Relaxed crystal structures

Pb2CdUO6 (P21/c), relaxed in r2SCAN:
{"group": "P2_1/c", "cell": {"a": 5.884, "b": 6.1, "c": 10.408, "beta": 124.46}, "sites": [["Pb", "4e", 0.2453, 0.0462, 0.734], ["Cd", "2a", 0, 0, 0], ["U", "2d", 0.5, 0, 0.5], ["O", "4e", 0.1672, 0.1742, 0.4751], ["O", "4e", 0.2774, 0.7254, 0.4518], ["O", "4e", 0.3497, 0.0415, 0.2577]]}

Pb2UO5 (P2/m), relaxed in r2SCAN:
{"group": "P2/m", "cell": {"a": 6.65, "b": 3.864, "c": 10.148, "beta": 92.84}, "sites": [["U", "1a", 0, 0, 0], ["U", "1e", 0.5, 0.5, 0], ["Pb", "2m", 0.3882, 0, 0.3215], ["Pb", "2n", 0.8471, 0.5, 0.3416], ["O", "2m", -0.0187, 0, 0.1828], ["O", "2n", 0.5445, 0.5, 0.2185], ["O", "2m", 0.3569, 0, 0.0687], ["O", "2n", 0.8176, 0.5, 0.0297], ["O", "2m", 0.6942, 0, 0.4231]]}

PbU2O7 (R-3m), relaxed in r2SCAN:
{"group": "R-3m", "cell": {"a": 3.845, "c": 31.777}, "sites": [["Pb", "3b", 0, 0, 0.5], ["U", "6c", 0, 0, 0.0647], ["O", "3a", 0, 0, 0], ["O", "6c", 0, 0, 0.1279], ["O", "6c", 0, 0, 0.4145], ["O", "6c", 0, 0, 0.2822]]}
